Relaxed structures: P63/mmc InGaO3(0001) on Cmc21 Si2N2O(100)

6 cells of InGaO3(0001) on 2 of Si2N2O(100), with [01-10] along [010]; the film is strained by −2.7% and −4.6% in the plane and +3.3% along its normal. The learned potential PET-MAD placed the film on the substrate, for up to three pairs of terminations. DFT then relaxed up to 6 Å on each side of the interface, with the rest of the substrate held and the rest of the film rigid, and the same atoms of each slab alone.

The strained slab of P63/mmc InGaO3(0001) alone (18 Ga, 18 In and 54 O atoms), relaxed in r2SCAN+rVV10:
90
Lattice="0 5.4893 0 -9.6977 0 0 0 0 33.6" pbc="T T F"
O -8.027 3.793 7.067
O -4.794 3.793 7.067
O -1.562 3.793 7.067
Ga -9.642 3.768 7.844
Ga -6.41 3.768 7.844
Ga -3.177 3.768 7.844
O -7.147 2.438 9.3
O -3.915 2.438 9.299
O -0.683 2.438 9.3
O -9.1 4.935 9.384
O -5.868 4.935 9.384
O -2.635 4.935 9.383
In -8.888 1.385 10.318
In -5.655 1.385 10.318
In -2.423 1.385 10.318
In -7.396 4.135 10.658
In -4.163 4.135 10.658
In -0.93 4.135 10.658
O -7.342 0.555 11.563
O -4.11 0.555 11.563
O -0.877 0.555 11.563
O -8.973 3.172 11.644
O -5.74 3.172 11.644
O -2.508 3.172 11.644
Ga -7.352 0.477 13.591
Ga -4.119 0.477 13.591
Ga -0.887 0.477 13.591
O -8.967 1.375 13.593
O -5.734 1.375 13.593
O -2.502 1.375 13.593
Ga -8.968 3.222 13.591
Ga -5.736 3.222 13.591
Ga -2.503 3.222 13.591
O -7.351 4.12 13.593
O -4.118 4.12 13.593
O -0.886 4.12 13.593
O -7.369 0.501 15.576
O -4.137 0.501 15.576
O -0.904 0.501 15.576
O -8.986 3.246 15.576
O -5.753 3.246 15.576
O -2.52 3.246 15.576
In -8.985 1.406 16.694
In -5.753 1.406 16.694
In -2.52 1.406 16.694
In -7.369 4.151 16.694
In -4.136 4.151 16.694
In -0.904 4.151 16.694
O -7.37 2.312 17.811
O -4.137 2.312 17.811
O -0.905 2.312 17.811
O -8.986 5.056 17.811
O -5.753 5.056 17.811
O -2.521 5.056 17.811
O -8.988 1.416 19.797
O -5.755 1.416 19.797
O -2.522 1.416 19.797
Ga -7.372 2.315 19.8
Ga -4.139 2.315 19.8
Ga -0.907 2.315 19.8
O -7.371 4.161 19.797
O -4.139 4.161 19.797
O -0.906 4.161 19.797
Ga -8.988 5.059 19.8
Ga -5.755 5.059 19.8
Ga -2.523 5.059 19.8
O -7.371 2.31 21.744
O -4.138 2.31 21.744
O -0.906 2.31 21.744
O -8.987 5.032 21.829
O -5.755 5.032 21.829
O -2.522 5.032 21.829
In -8.987 1.419 22.799
In -5.754 1.419 22.799
In -2.522 1.419 22.799
In -7.37 4.101 23.008
In -4.138 4.101 23.008
In -0.905 4.101 23.008
O -8.987 3.157 24.01
O -5.754 3.157 24.01
O -2.522 3.157 24.01
O -7.37 0.546 24.051
O -4.138 0.546 24.051
O -0.905 0.546 24.051
Ga -7.372 1.107 25.793
Ga -4.139 1.107 25.793
Ga -0.906 1.107 25.793
O -8.988 1.187 26.546
O -5.755 1.187 26.546
O -2.523 1.187 26.546
